Relaxed surfaces of GaTi21O11 (R3m)

Miller indices refer to the conventional cell with roughly a = 3.0 Å, c = 160.1 Å. A slab's termination, or an adsorbate's site, needn't be the most stable one. Unless it was free, the lattice is the bulk crystal's, which may come from another functional.

A (0001) slab (1 Ga, 11 O and 21 Ti atoms), relaxed in r2SCAN with the first 27 atoms held:
33
Lattice="2.952 0 0 -1.476 2.5565 0 0 0 66.0148" pbc="T T F"
Ti 0 0 11.963
Ti 1.476 0.852 14.186
O 0 1.704 15.487
Ti 0 0 16.783
Ti 1.476 0.852 19.002
O 0 1.704 20.297
Ti 0 0 21.594
Ti 1.476 0.852 23.819
O 0 1.704 25.111
Ti 0 0 26.403
Ti 1.476 0.852 28.63
O 0 1.704 29.923
Ti 0 0 31.216
Ti 1.476 0.852 33.44
O 0 1.704 34.735
Ti 0 0 36.03
Ti 1.476 0.852 38.254
O 0 1.704 39.547
Ti 0 0 40.841
Ti 1.476 0.852 43.067
O 0 1.704 44.36
Ti 0 0 45.652
Ti 1.476 0.852 47.878
O 0 1.704 49.172
Ti 0 0 50.466
Ti 1.476 0.852 52.687
O 0 1.704 53.981
Ga 0 0 7.225
Ti 1.476 0.852 9.354
O 0 1.704 10.67
Ti 0 0 55.241
Ti 1.476 0.852 57.633
O 0 1.704 58.486

A (0 1 -1 17) slab (5 Ga, 55 O and 105 Ti atoms), relaxed in r2SCAN with the first 61 atoms held:
165
Lattice="2.952 0 0 1.476 55.1842 0 0 0 27.2105" pbc="T T F"
Ti 2.952 5.696 11.558
Ti 1.476 15.663 11.62
Ti 2.952 25.618 11.679
Ti 1.476 35.578 11.739
Ti 1.476 3.328 11.797
Ti 2.952 45.531 11.798
Ti 2.952 13.292 11.858
Ti 1.476 23.248 11.917
Ti 2.952 33.206 11.977
Ti 1.476 43.165 12.037
O 2.952 1.872 12.284
O 1.476 11.817 12.34
O 2.952 21.777 12.4
O 1.476 31.734 12.46
O 2.952 41.693 12.52
O 1.476 51.523 12.545
Ti 1.476 0.376 12.76
Ti 2.952 10.343 12.822
Ti 1.476 20.305 12.883
Ti 2.952 30.262 12.943
Ti 1.476 40.22 13.002
Ti 1.476 7.979 13.062
Ti 2.952 17.933 13.121
Ti 2.952 50.201 13.068
Ga 1.476 53.389 13.053
Ti 1.476 27.893 13.181
Ti 2.952 37.848 13.24
Ti 1.476 47.825 13.305
O 2.952 6.504 13.544
O 1.476 16.462 13.604
O 2.952 26.42 13.664
O 1.476 36.378 13.723
O 2.952 46.332 13.782
Ti 1.476 5.025 14.025
Ti 2.952 14.992 14.087
Ti 1.476 24.947 14.146
Ti 2.952 34.907 14.206
Ti 2.952 2.657 14.264
Ti 1.476 12.621 14.325
Ti 1.476 44.86 14.265
Ti 2.952 22.577 14.384
Ti 1.476 32.535 14.444
Ti 2.952 42.494 14.504
O 1.476 1.2 14.751
O 2.952 11.146 14.807
O 1.476 21.105 14.867
O 2.952 31.063 14.927
O 1.476 41.022 14.987
O 2.952 50.852 15.012
Ti 1.476 54.889 15.227
Ti 1.476 9.672 15.289
Ti 2.952 19.633 15.35
Ti 1.476 29.591 15.409
Ti 2.952 7.307 15.529
Ti 2.952 39.549 15.469
Ti 1.476 49.53 15.535
Ga 2.952 52.718 15.519
Ti 1.476 17.261 15.588
Ti 2.952 27.222 15.648
Ti 1.476 37.177 15.707
Ti 2.952 47.154 15.772
O 2.952 2.987 7.523
O 1.476 52.866 7.614
O 2.952 42.837 7.729
Ti 1.476 1.862 7.929
Ti 2.952 11.791 7.971
Ti 1.476 21.763 8.028
Ga 1.476 54.792 8
Ti 2.952 31.717 8.088
Ti 1.476 9.377 8.214
Ti 1.476 41.734 8.151
Ti 2.952 51.761 8.196
Ti 2.952 19.318 8.278
Ti 1.476 29.27 8.338
Ti 2.952 39.185 8.411
O 2.952 7.934 8.46
O 1.476 17.887 8.488
O 2.952 27.84 8.546
Ti 1.476 49.201 8.466
O 1.476 37.772 8.611
O 2.952 47.76 8.71
Ti 1.476 6.572 9.142
Ti 2.952 4.093 9.23
Ti 2.952 16.548 9.189
Ti 1.476 26.506 9.249
Ti 2.952 36.437 9.308
Ti 1.476 13.994 9.417
Ti 1.476 46.395 9.37
Ti 2.952 23.944 9.475
Ti 1.476 33.886 9.533
Ti 2.952 43.935 9.471
O 1.476 2.573 9.836
O 2.952 12.544 9.877
O 1.476 22.505 9.937
O 2.952 32.456 10.001
O 1.476 42.396 10.064
O 2.952 52.207 10.074
Ti 2.952 1.044 10.333
Ti 1.476 11.074 10.371
Ti 2.952 21.036 10.424
Ti 1.476 30.989 10.483
Ti 2.952 8.643 10.597
Ti 1.476 18.596 10.65
Ti 2.952 40.882 10.562
Ti 1.476 50.844 10.621
Ga 2.952 54.089 10.558
Ti 2.952 28.55 10.708
Ti 1.476 38.476 10.768
Ti 2.952 48.481 10.845
O 1.476 7.193 11.107
O 2.952 17.15 11.157
O 1.476 27.106 11.219
O 2.952 37.048 11.285
O 1.476 47.02 11.338
O 1.476 5.818 15.985
O 2.952 15.789 16.031
O 1.476 25.748 16.09
O 2.952 35.708 16.163
O 1.476 45.652 16.23
Ti 2.952 4.362 16.489
Ti 1.476 14.359 16.549
Ti 2.952 24.316 16.609
Ti 1.476 1.958 16.708
Ti 1.476 34.279 16.676
Ti 2.952 44.187 16.727
Ti 2.952 11.961 16.763
Ti 1.476 21.915 16.824
Ti 2.952 31.872 16.886
Ti 1.476 41.764 16.959
O 2.952 0.516 17.201
O 1.476 10.449 17.261
O 2.952 20.404 17.321
O 1.476 30.362 17.383
O 2.952 40.303 17.447
O 1.476 50.092 17.68
Ti 2.952 54.258 17.727
Ti 1.476 6.46 17.944
Ti 2.952 8.905 17.853
Ti 1.476 18.873 17.913
Ti 1.476 38.87 17.915
Ti 2.952 48.775 17.937
Ti 2.952 16.405 18.007
Ti 2.952 28.835 17.971
Ga 1.476 52.097 18.009
Ti 1.476 26.361 18.067
Ti 2.952 36.32 18.14
Ti 1.476 46.27 18.19
O 2.952 5.109 18.621
O 1.476 15.055 18.697
O 2.952 25.014 18.757
O 1.476 34.986 18.834
Ti 1.476 3.665 18.874
Ti 2.952 13.64 18.915
O 2.952 44.928 18.876
Ti 1.476 23.599 18.974
Ti 2.952 33.574 19.033
Ti 2.952 1.283 19.113
Ti 1.476 43.488 19.109
Ti 1.476 11.108 19.174
Ti 2.952 21.061 19.236
Ti 1.476 31.02 19.298
Ti 2.952 41.06 19.356
O 2.952 9.998 19.591
O 1.476 19.953 19.658
O 2.952 29.918 19.723

A (0 1 -1 17) slab (5 Ga, 55 O and 105 Ti atoms), relaxed in r2SCAN with the first 58 atoms held:
165
Lattice="2.952 0 0 1.476 55.1842 0 0 0 27.0333" pbc="T T F"
Ti 1.476 27.781 11.259
Ti 2.952 37.757 11.324
O 2.952 6.395 11.623
O 2.952 51.621 11.563
O 1.476 16.353 11.683
O 2.952 26.311 11.742
O 1.476 36.265 11.801
Ti 1.476 50.142 12.044
Ti 1.476 4.925 12.106
Ti 2.952 14.879 12.165
Ti 1.476 24.84 12.225
Ti 2.952 2.554 12.344
Ti 2.952 34.793 12.284
Ti 2.952 47.773 12.283
Ti 1.476 12.51 12.403
Ti 2.952 22.468 12.463
Ti 1.476 32.427 12.523
O 1.476 1.079 12.826
O 1.476 46.317 12.77
O 2.952 11.038 12.886
O 1.476 20.996 12.946
O 2.952 30.954 13.006
O 1.476 40.785 13.031
Ti 2.952 44.822 13.246
Ti 1.476 54.789 13.308
Ti 1.476 9.566 13.369
Ti 2.952 19.524 13.429
Ti 1.476 29.481 13.488
Ga 1.476 42.651 13.539
Ti 2.952 52.424 13.548
Ti 2.952 7.194 13.607
Ti 2.952 39.462 13.554
Ti 1.476 17.155 13.667
Ti 2.952 27.11 13.726
Ti 1.476 37.086 13.791
O 1.476 50.95 14.03
O 1.476 5.723 14.09
O 2.952 15.681 14.149
O 1.476 25.639 14.209
O 2.952 35.594 14.268
Ti 2.952 49.471 14.511
Ti 2.952 4.254 14.573
Ti 1.476 14.208 14.632
Ti 2.952 24.168 14.692
Ti 1.476 47.102 14.75
Ti 1.476 1.883 14.811
Ti 1.476 34.122 14.751
Ti 2.952 11.839 14.87
Ti 1.476 21.797 14.93
Ti 2.952 31.756 14.99
O 2.952 45.646 15.237
O 2.952 0.408 15.293
O 1.476 10.367 15.353
O 2.952 20.325 15.413
O 1.476 30.283 15.473
O 2.952 40.114 15.498
Ti 1.476 44.15 15.713
Ti 2.952 54.118 15.775
Ti 2.952 36.213 7.427
Ti 2.952 3.743 7.627
Ti 1.476 13.706 7.685
Ti 2.952 23.678 7.749
Ti 1.476 33.808 7.673
O 1.476 2.363 7.756
O 2.952 12.327 7.818
O 1.476 22.296 7.88
O 2.952 32.364 7.909
O 1.476 47.425 8.003
O 1.476 42.125 8.074
Ti 2.952 1.078 8.439
Ti 2.952 46.297 8.413
Ti 1.476 11.038 8.502
Ga 1.476 44.05 8.478
Ti 2.952 21.005 8.561
Ti 1.476 31.017 8.604
Ti 2.952 41.023 8.655
Ti 2.952 53.774 8.712
Ti 2.952 8.566 8.765
Ti 1.476 18.53 8.826
Ti 2.952 28.534 8.852
Ti 1.476 38.42 8.9
O 1.476 52.345 8.944
O 1.476 7.187 9.131
O 2.952 17.15 9.19
O 1.476 27.144 9.231
O 2.952 36.977 9.33
Ti 2.952 5.7 9.54
Ti 1.476 15.661 9.599
Ti 2.952 50.984 9.609
Ti 2.952 25.646 9.652
Ti 1.476 48.518 9.712
Ti 1.476 35.52 9.833
Ti 1.476 3.19 9.876
Ti 2.952 13.151 9.937
Ti 1.476 23.121 9.999
Ti 2.952 33.088 10.055
O 2.952 47.01 10.322
O 2.952 1.725 10.41
O 1.476 11.687 10.471
O 2.952 21.651 10.528
O 2.952 41.463 10.529
O 1.476 31.642 10.566
Ti 1.476 45.484 10.819
Ti 1.476 0.252 10.864
Ti 2.952 10.216 10.927
Ti 1.476 20.178 10.986
Ti 2.952 30.161 11.032
Ga 2.952 43.344 11.037
Ti 1.476 40.093 11.082
Ti 1.476 53.056 11.081
Ti 1.476 7.849 11.165
Ti 2.952 17.81 11.224
Ti 2.952 8.91 15.811
Ti 1.476 18.87 15.871
Ti 1.476 6.543 16.05
Ti 2.952 28.847 15.956
Ti 1.476 38.808 16.002
Ga 2.952 41.999 15.99
Ti 1.476 51.755 15.995
Ti 2.952 16.504 16.108
Ti 1.476 26.46 16.174
Ti 2.952 36.438 16.24
O 2.952 5.071 16.508
O 2.952 50.274 16.476
O 1.476 15.033 16.564
O 2.952 24.991 16.627
O 1.476 34.913 16.715
Ti 1.476 3.605 17.037
Ti 1.476 48.813 16.974
Ti 2.952 13.568 17.098
Ti 1.476 23.529 17.16
Ti 2.952 46.415 17.193
Ti 2.952 33.36 17.319
Ti 2.952 1.091 17.379
Ti 1.476 11.059 17.436
Ti 1.476 30.91 17.427
Ti 2.952 21.019 17.495
O 1.476 44.979 17.683
O 2.952 9.572 17.845
O 2.952 54.775 17.793
O 1.476 19.532 17.904
O 2.952 29.551 18.097
O 1.476 39.396 18.143
Ti 1.476 8.192 18.21
Ti 2.952 43.547 18.213
Ti 1.476 53.384 18.183
Ti 2.952 18.153 18.27
Ti 1.476 28.125 18.324
Ti 2.952 38.098 18.393
Ti 2.952 50.931 18.427
Ti 2.952 5.719 18.476
Ti 1.476 15.682 18.533
Ga 1.476 41.397 18.489
Ti 2.952 25.638 18.599
Ti 1.476 35.56 18.633
O 2.952 34.442 19.05
O 1.476 49.589 19.108
O 1.476 4.428 19.157
O 2.952 14.393 19.217
Ti 2.952 3.048 19.289
Ti 1.476 13.014 19.35
O 1.476 24.352 19.283
Ti 2.952 22.973 19.41
Ti 2.952 48.147 19.357
Ti 1.476 45.756 19.596

A (0 1 -1 14) slab (5 Ga, 55 O and 105 Ti atoms), relaxed in r2SCAN with the first 60 atoms held:
165
Lattice="2.952 0 0 0 54.5688 0 0 0 27.2186" pbc="T T F"
Ti 0 11.967 11.333
O 0 28.06 11.445
Ti 0 36.561 11.603
Ti 0 44.172 11.562
Ti 1.476 2.007 11.721
Ti 1.476 9.61 11.678
O 1.476 18.11 11.836
Ti 1.476 34.203 11.948
Ti 1.476 26.611 11.994
O 1.476 42.703 12.106
Ti 0 54.221 12.067
O 0 8.158 12.226
Ti 0 24.255 12.339
Ti 0 16.661 12.385
O 0 32.756 12.497
O 1.476 52.788 12.619
Ti 1.476 14.302 12.729
Ti 0 41.254 12.655
Ti 1.476 6.707 12.774
O 1.476 22.805 12.888
Ti 1.476 31.308 13.046
Ti 1.476 38.901 13.001
Ti 0 4.355 13.121
O 1.476 47.274 13.13
Ti 0 51.316 13.163
O 0 12.855 13.278
Ti 0 21.355 13.436
Ti 0 28.949 13.391
O 0 37.452 13.55
Ga 1.476 49.161 13.553
O 1.476 2.905 13.669
Ti 0 45.976 13.713
Ti 1.476 11.408 13.828
Ti 1.476 18.999 13.782
O 1.476 27.501 13.94
Ti 1.476 36.002 14.098
Ti 1.476 43.613 14.057
Ti 0 1.448 14.216
Ti 0 9.051 14.173
O 0 17.551 14.33
Ti 0 33.644 14.443
Ti 0 26.052 14.489
O 0 42.144 14.601
Ti 1.476 53.662 14.562
O 1.476 7.599 14.721
Ti 1.476 23.696 14.834
Ti 1.476 16.102 14.879
O 1.476 32.197 14.992
Ti 1.476 40.695 15.149
O 0 52.23 15.114
Ti 0 13.743 15.224
Ti 0 6.148 15.269
O 0 22.246 15.383
Ti 0 30.749 15.541
Ti 0 38.342 15.496
Ti 1.476 3.797 15.615
O 0 46.715 15.625
Ti 1.476 50.757 15.657
O 1.476 12.296 15.773
Ti 1.476 28.39 15.886
Ti 0 25.238 7.574
O 0 33.702 7.664
Ti 0 42.467 7.737
O 1.476 23.867 7.766
O 1.476 53.691 7.812
Ti 1.476 7.919 7.865
Ti 1.476 15.299 7.95
O 0 13.933 8.121
Ti 1.476 32.611 8.135
Ti 1.476 40.088 8.088
O 1.476 48.394 8.12
Ti 0 5.523 8.213
Ti 0 52.584 8.269
O 0 38.654 8.398
Ga 1.476 50.338 8.437
O 1.476 4.094 8.523
Ti 0 22.609 8.509
Ti 0 30.102 8.496
Ti 0 47.32 8.75
Ti 1.476 12.682 8.875
Ti 1.476 20.153 8.882
O 1.476 28.749 8.92
Ti 1.476 44.731 9.112
Ti 0 10.163 9.225
Ti 1.476 37.332 9.151
Ti 0 2.77 9.27
O 0 18.793 9.315
Ti 0 34.87 9.349
Ti 0 27.282 9.396
Ti 1.476 0.299 9.469
O 0 43.307 9.606
O 1.476 8.752 9.74
Ti 1.476 17.322 9.785
Ti 1.476 24.785 9.848
O 1.476 33.35 10.014
O 0 53.378 10.142
Ti 0 14.831 10.226
Ti 1.476 41.872 10.174
Ti 0 7.314 10.294
O 0 23.345 10.445
Ti 0 39.448 10.504
Ti 1.476 4.9 10.626
Ti 0 31.864 10.58
O 0 47.842 10.602
Ti 1.476 51.871 10.708
O 1.476 13.407 10.826
Ti 1.476 29.498 10.926
Ti 1.476 21.896 10.968
Ga 0 49.743 11.026
O 1.476 38.031 11.089
O 0 3.479 11.206
Ti 1.476 46.496 11.215
Ti 0 19.544 11.313
Ti 1.476 20.812 15.905
O 1.476 36.875 16.01
Ga 0 48.619 16.026
O 0 2.331 16.137
Ti 1.476 45.431 16.188
Ti 0 10.859 16.293
Ti 0 18.46 16.251
O 0 26.948 16.391
Ti 0 43.073 16.533
Ti 1.476 8.498 16.637
Ti 0 35.454 16.591
Ti 1.476 0.901 16.707
O 1.476 17.012 16.773
Ti 1.476 33.034 16.928
Ti 1.476 25.525 16.992
Ti 0 53.081 17.034
O 1.476 41.568 17.076
O 0 7.015 17.202
Ti 0 15.572 17.37
Ti 0 23.035 17.432
O 0 31.6 17.481
O 1.476 51.667 17.59
Ti 0 40.032 17.748
Ti 1.476 13.079 17.822
Ti 1.476 5.496 17.866
O 1.476 21.564 17.902
Ti 1.476 37.575 17.948
Ti 1.476 30.194 17.994
Ti 0 3.063 18.064
Ti 0 50.257 18.176
O 0 11.612 18.296
Ti 0 20.204 18.336
Ti 0 27.672 18.343
O 1.476 46.109 18.302
Ti 0 44.822 18.609
Ga 1.476 48.123 18.551
Ti 1.476 10.259 18.723
Ti 1.476 17.749 18.71
O 0 36.254 18.701
O 1.476 1.746 18.804
Ti 1.476 34.827 19.005
Ti 1.476 42.295 18.962
Ti 0 0.315 19.123
Ti 0 7.757 19.083
O 1.476 26.422 19.097
Ti 0 25.056 19.269
Ti 0 32.432 19.358
O 0 41.195 19.425
O 0 16.491 19.452
Ti 1.476 52.52 19.468
O 1.476 6.668 19.552
Ti 1.476 15.12 19.645

A (0 1 -1 14) slab (5 Ga, 55 O and 105 Ti atoms), relaxed in r2SCAN with the first 89 atoms held:
165
Lattice="2.952 0 0 0 54.5688 0 0 0 29.9001" pbc="T T F"
Ti 1.476 16.763 11.632
Ti 0 43.74 11.564
Ti 1.476 9.172 11.678
O 1.476 25.265 11.791
Ti 1.476 33.766 11.949
Ti 1.476 41.377 11.907
Ti 0 6.815 12.023
Ti 0 53.781 12.067
O 0 15.315 12.181
Ti 0 23.816 12.339
Ti 0 31.408 12.294
Ti 1.476 51.426 12.412
O 0 39.908 12.452
O 1.476 5.363 12.571
Ti 1.476 13.866 12.73
Ti 1.476 21.46 12.685
O 1.476 29.961 12.843
Ti 1.476 38.459 13
O 0 49.994 12.965
Ti 0 3.912 13.12
Ti 0 11.507 13.075
O 0 20.01 13.233
Ti 0 36.106 13.346
Ti 0 28.513 13.392
Ti 1.476 1.561 13.466
O 0 44.479 13.476
Ti 1.476 48.521 13.508
O 1.476 10.06 13.624
Ti 1.476 26.155 13.737
Ti 1.476 18.561 13.782
O 1.476 34.657 13.895
Ga 0 46.366 13.898
O 0 0.11 14.014
Ti 0 16.204 14.127
Ti 1.476 43.181 14.058
Ti 0 8.613 14.173
O 0 24.706 14.285
Ti 0 33.208 14.444
Ti 0 40.818 14.402
Ti 1.476 6.256 14.518
Ti 1.476 53.222 14.561
O 1.476 14.756 14.676
Ti 1.476 23.257 14.834
Ti 1.476 30.849 14.788
O 1.476 39.349 14.946
Ti 0 50.867 14.907
O 0 4.804 15.066
Ti 0 13.307 15.225
Ti 0 20.901 15.18
O 0 29.402 15.337
Ti 0 37.9 15.495
O 1.476 49.435 15.459
Ti 1.476 3.353 15.614
Ti 1.476 10.948 15.569
O 1.476 19.452 15.728
Ti 1.476 35.547 15.841
Ti 1.476 27.954 15.886
Ti 0 1.002 15.961
O 1.476 43.92 15.97
Ti 0 47.962 16.003
O 0 9.501 16.118
Ti 0 25.596 16.231
Ti 0 18.002 16.276
O 0 34.098 16.39
Ga 1.476 45.807 16.393
O 1.476 54.12 16.509
Ti 1.476 15.645 16.622
Ti 0 42.622 16.553
Ti 1.476 8.054 16.668
O 1.476 24.147 16.78
Ti 1.476 32.649 16.938
Ti 1.476 40.259 16.897
Ti 0 5.697 17.013
Ti 0 52.664 17.056
O 0 14.197 17.171
Ti 0 22.698 17.329
Ti 0 30.29 17.283
O 0 38.79 17.441
Ti 1.476 50.308 17.402
O 1.476 4.245 17.561
Ti 1.476 12.748 17.719
Ti 1.476 20.342 17.674
O 1.476 28.843 17.832
Ti 1.476 37.341 17.99
O 0 48.876 17.954
Ti 0 2.794 18.109
Ti 0 10.389 18.064
O 0 18.893 18.223
Ti 0 34.988 18.336
Ti 0 25.028 7.44
Ti 1.476 22.607 7.787
O 0 21.174 8.078
O 0 45.566 8.439
Ti 0 29.721 8.45
Ti 1.476 49.786 8.618
Ga 0 47.576 8.667
Ti 1.476 19.86 8.829
Ti 1.476 27.293 8.791
Ti 1.476 44.537 9.088
Ti 0 17.351 9.224
O 0 25.864 9.318
O 1.476 15.923 9.533
Ti 0 34.402 9.516
Ti 0 41.961 9.506
Ti 1.476 54.443 9.625
Ti 1.476 31.978 9.818
O 1.476 40.534 9.803
Ti 1.476 24.42 9.863
Ti 0 52.024 9.944
Ti 0 22.006 10.187
Ti 0 14.585 10.258
O 0 30.544 10.341
Ti 0 39.208 10.52
O 1.476 50.615 10.493
Ti 1.476 4.512 10.683
Ti 1.476 12.061 10.67
O 1.476 20.584 10.758
Ti 1.476 29.095 10.888
Ti 1.476 36.67 10.872
O 1.476 45.073 10.945
Ti 0 2.125 10.994
O 0 10.633 10.997
Ti 0 49.134 11.01
Ti 0 19.132 11.294
Ti 0 26.711 11.274
Ga 1.476 46.996 11.308
O 0 35.238 11.397
O 1.476 0.679 11.518
Ti 1.476 0.447 18.441
Ti 0 27.38 18.479
O 1.476 8.955 18.585
Ti 1.476 47.355 18.59
Ti 1.476 17.443 18.666
Ti 1.476 24.845 18.676
O 0 43.265 18.652
O 1.476 33.53 18.883
Ga 0 45.25 18.892
Ti 1.476 41.97 18.989
O 0 53.539 18.984
Ti 0 14.943 19.09
O 0 23.766 19.122
Ti 0 7.549 19.156
Ti 0 39.503 19.362
Ti 1.476 5.158 19.478
Ti 0 32.068 19.533
Ti 1.476 52.081 19.629
Ti 1.476 29.557 19.727
O 1.476 13.608 19.816
Ti 0 49.555 19.848
O 0 3.69 20.038
Ti 0 12.187 20.13
O 1.476 38.198 20.099
O 0 28.453 20.191
O 1.476 48.458 20.313
Ti 0 36.796 20.398
Ti 1.476 9.687 20.524
Ti 1.476 2.225 20.693
Ti 1.476 34.277 20.781
Ti 0 54.265 20.879
O 0 33.19 21.245
O 0 8.382 21.269
O 1.476 53.169 21.347
Ti 1.476 6.975 21.546
Ti 0 4.446 21.929
O 1.476 3.361 22.398

A (0 1 -1 11) slab (5 Ga, 55 O and 105 Ti atoms), relaxed in r2SCAN with the first 65 atoms held:
165
Lattice="2.952 0 0 1.476 54.0674 0 0 0 27.3195" pbc="T T F"
Ti 2.952 19.475 11.348
Ti 1.476 34.137 11.333
Ti 2.952 48.82 11.322
Ti 1.476 4.806 11.361
O 2.952 10.973 11.581
O 1.476 25.636 11.567
O 2.952 40.297 11.552
Ti 2.952 2.47 11.815
Ti 1.476 17.134 11.801
Ti 2.952 31.797 11.786
Ti 1.476 46.475 11.774
Ti 1.476 9.549 12.196
Ti 2.952 24.213 12.182
Ti 1.476 38.875 12.167
O 1.476 1.064 12.433
O 2.952 15.714 12.416
O 1.476 30.375 12.401
O 2.952 45.033 12.386
Ti 1.476 21.875 12.635
Ti 2.952 36.535 12.62
Ti 2.952 7.217 12.651
Ti 1.476 14.294 13.031
Ti 2.952 28.953 13.016
Ti 1.476 43.611 13.001
Ti 1.476 53.685 13.044
O 1.476 35.114 13.235
O 2.952 49.646 13.198
O 1.476 5.792 13.265
O 2.952 20.453 13.25
Ti 2.952 11.955 13.485
Ti 1.476 26.616 13.47
Ti 2.952 41.276 13.455
Ga 2.952 51.551 13.533
Ti 1.476 48.377 13.84
Ti 2.952 4.363 13.879
Ti 1.476 19.032 13.865
Ti 2.952 33.694 13.851
O 1.476 10.53 14.099
O 2.952 25.193 14.085
O 1.476 39.854 14.07
Ti 1.476 2.026 14.333
Ti 2.952 16.691 14.319
Ti 1.476 31.353 14.304
Ti 2.952 46.032 14.292
Ti 2.952 9.106 14.714
Ti 1.476 23.769 14.699
Ti 2.952 38.431 14.685
O 1.476 15.271 14.934
O 2.952 29.932 14.919
O 1.476 44.59 14.903
O 2.952 0.621 14.951
Ti 1.476 36.091 15.138
Ti 1.476 6.773 15.169
Ti 2.952 21.431 15.153
Ti 2.952 13.851 15.549
Ti 1.476 28.51 15.534
Ti 2.952 43.168 15.518
Ti 2.952 53.242 15.561
O 1.476 49.203 15.716
O 2.952 5.349 15.783
O 1.476 20.01 15.768
O 2.952 34.671 15.753
Ti 1.476 11.512 16.003
Ti 2.952 26.172 15.988
Ti 1.476 40.833 15.973
O 2.952 45.756 7.515
O 1.476 1.744 7.578
Ti 2.952 8.024 7.834
Ti 1.476 22.662 7.819
Ti 2.952 37.317 7.802
Ti 2.952 29.966 8.049
O 1.476 35.959 8.033
Ti 1.476 44.707 8.025
Ti 2.952 0.669 8.085
O 1.476 6.659 8.086
Ti 1.476 15.305 8.063
O 2.952 21.303 8.052
O 2.952 50.578 8.151
Ga 2.952 52.506 8.356
Ti 2.952 12.928 8.529
Ti 1.476 27.587 8.512
Ti 2.952 42.211 8.512
Ti 2.952 34.743 8.846
Ti 1.476 49.517 8.832
Ti 2.952 5.43 8.888
Ti 1.476 20.087 8.86
O 1.476 11.572 9.033
O 2.952 26.231 9.015
O 1.476 40.876 9.001
Ti 1.476 2.969 9.211
Ti 2.952 47.015 9.192
Ti 2.952 17.581 9.325
Ti 1.476 32.241 9.311
Ti 2.952 39.429 9.536
Ti 2.952 10.117 9.575
Ti 1.476 24.774 9.558
O 2.952 1.533 9.93
O 1.476 16.199 9.906
O 2.952 30.859 9.892
O 1.476 45.51 9.875
Ti 1.476 7.647 10.135
Ti 2.952 22.297 10.11
Ti 1.476 36.951 10.095
Ti 2.952 14.789 10.521
Ti 1.476 29.446 10.507
Ti 2.952 44.06 10.504
Ti 1.476 0.069 10.561
O 1.476 50.127 10.674
O 2.952 6.241 10.797
O 1.476 20.897 10.774
O 2.952 35.555 10.76
Ti 1.476 12.404 10.997
Ti 2.952 27.062 10.98
Ti 1.476 41.714 10.966
Ga 1.476 52.034 10.986
Ga 1.476 51.121 16.023
Ti 1.476 33.262 16.338
Ti 1.476 3.912 16.366
Ti 2.952 18.598 16.351
Ti 2.952 47.935 16.351
O 2.952 39.416 16.544
O 2.952 10.087 16.564
O 1.476 24.748 16.55
Ti 2.952 1.555 16.831
Ti 1.476 16.254 16.812
Ti 2.952 30.917 16.796
Ti 1.476 45.553 16.8
Ti 1.476 8.685 17.228
Ti 2.952 23.347 17.216
Ti 1.476 38.02 17.208
O 2.952 14.805 17.441
O 1.476 29.466 17.425
O 2.952 44.127 17.408
O 1.476 0.167 17.451
Ti 2.952 6.239 17.78
Ti 1.476 20.877 17.778
Ti 2.952 35.544 17.767
Ti 1.476 42.72 17.99
Ti 1.476 13.343 18.148
Ti 2.952 28.001 18.132
Ti 1.476 52.853 18.093
O 1.476 4.788 18.309
O 2.952 19.438 18.317
O 1.476 34.104 18.305
O 2.952 48.717 18.421
Ti 2.952 10.896 18.478
Ti 1.476 25.555 18.462
Ti 2.952 40.234 18.457
Ga 2.952 50.727 18.56
Ti 2.952 3.431 18.83
Ti 1.476 18.113 18.808
Ti 2.952 32.776 18.793
Ti 1.476 47.413 18.802
Ti 2.952 45.041 19.245
Ti 1.476 1.09 19.291
O 1.476 9.67 19.282
Ti 2.952 15.624 19.291
O 2.952 24.33 19.269
Ti 1.476 30.286 19.275
O 1.476 39.017 19.269
Ti 2.952 8.313 19.537
Ti 1.476 22.968 19.519
Ti 2.952 37.657 19.501
O 1.476 14.572 19.817
O 2.952 29.234 19.8
